Relaxed surfaces of Ti2PtN (Cmcm)

Miller indices refer to the conventional cell with roughly a = 2.9 Å, b = 16.4 Å, c = 4.3 Å. A slab's termination, or an adsorbate's site, needn't be the most stable one. Unless it was free, the lattice is the bulk crystal's, which may come from another functional.

A (010) slab (4 N, 4 Pt and 8 Ti atoms), relaxed in r2SCAN:
16
Lattice="2.9035 0 0 0 4.2817 0 0 0 29.3234" pbc="T T F"
Pt 0 1.07 7.409
Ti 1.452 3.211 8.351
N 0 3.211 9.79
Ti 0 1.07 9.974
Ti 1.452 3.211 11.216
N 1.452 1.07 11.415
Ti 0 1.07 12.891
Pt 1.452 3.211 13.844
Pt 1.452 1.07 15.48
Ti 0 3.211 16.433
N 1.452 3.211 17.909
Ti 1.452 1.07 18.108
Ti 0 3.211 19.349
N 0 1.07 19.534
Ti 1.452 1.07 20.972
Pt 0 3.211 21.914

A (001) slab (12 N, 12 Pt and 24 Ti atoms), relaxed in r2SCAN:
48
Lattice="2.9035 0 0 0 16.2538 0 0 0 25.4043" pbc="T T F"
N 1.453 3.445 7.281
Pt 1.453 7.209 7.278
N 0.001 11.572 7.281
Pt 0.001 15.335 7.278
Ti 0 2.056 7.534
Ti 0.001 4.882 7.472
Ti 1.452 10.183 7.534
Ti 1.453 13.009 7.472
Pt 1.452 0.749 9.336
Pt 0 8.876 9.336
Ti 1.454 3.523 9.503
N 0.002 4.973 9.502
Ti 0.002 11.65 9.503
N 1.453 13.1 9.502
Ti 1.453 6.456 9.61
Ti 0.001 14.583 9.61
Ti 0.002 1.75 11.519
Ti 1.454 9.877 11.519
N 1.454 3.239 11.604
Ti 0.002 4.675 11.645
Pt 0 7.326 11.641
N 0.003 11.366 11.604
Ti 1.454 12.802 11.645
Pt 1.452 15.453 11.641
Pt 1.457 0.783 13.741
Ti 1.455 3.433 13.736
Pt 0.005 8.91 13.741
Ti 0.003 11.56 13.736
N 0.003 4.87 13.777
N 1.455 12.997 13.777
Ti 1.455 6.359 13.862
Ti 0.003 14.486 13.862
Ti 0.004 1.653 15.771
Ti 1.456 9.78 15.771
N 1.456 3.135 15.879
Ti 0.004 4.585 15.878
N 0.004 11.262 15.879
Ti 1.455 12.712 15.878
Pt 0.006 7.36 16.045
Pt 1.457 15.486 16.045
Ti 1.457 6.053 17.847
Ti 0.005 14.18 17.847
Ti 1.456 3.227 17.909
Ti 0.004 11.353 17.909
Pt 0.005 0.9 18.104
N 0.004 4.664 18.101
Pt 1.456 9.027 18.104
N 1.456 12.791 18.101

A (150) slab (10 N, 10 Pt and 20 Ti atoms), relaxed in r2SCAN:
40
Lattice="4.2817 0 0 0 10.8966 0 0 0 24.4481" pbc="T T F"
N 3.211 0.712 7.719
Pt 1.07 4.278 7.736
N 1.07 9.367 7.658
Ti 1.07 0.497 7.775
Pt 3.211 6.034 7.821
Ti 3.211 9.567 7.922
Ti 1.07 7.321 7.955
Ti 3.211 2.821 8.191
Pt 1.07 2.263 9.683
Ti 1.07 9.392 9.813
Ti 3.211 0.616 9.944
N 3.211 9.435 9.944
N 1.07 7.258 9.957
Ti 3.211 7.405 10.064
Ti 1.07 5.07 10.18
Pt 3.211 3.474 10.783
Pt 1.07 0.366 11.644
Ti 1.07 7.328 12.014
Ti 3.211 9.545 12
N 3.211 7.493 12.147
N 1.07 5.337 12.301
Ti 1.07 3.286 12.448
Ti 3.211 5.503 12.434
Pt 3.211 1.568 12.804
Pt 1.07 9.356 13.665
Ti 3.211 7.761 14.268
Ti 1.07 5.426 14.384
Ti 1.07 1.318 14.504
N 1.07 3.396 14.504
N 3.211 5.573 14.491
Ti 3.211 3.439 14.635
Pt 3.211 10.568 14.765
Ti 1.07 10.01 16.257
Ti 1.07 3.264 16.526
Ti 3.211 5.51 16.493
Pt 1.07 6.796 16.627
N 1.07 1.222 16.729
Ti 3.211 1.438 16.673
Pt 3.211 8.553 16.712
N 3.211 3.464 16.79
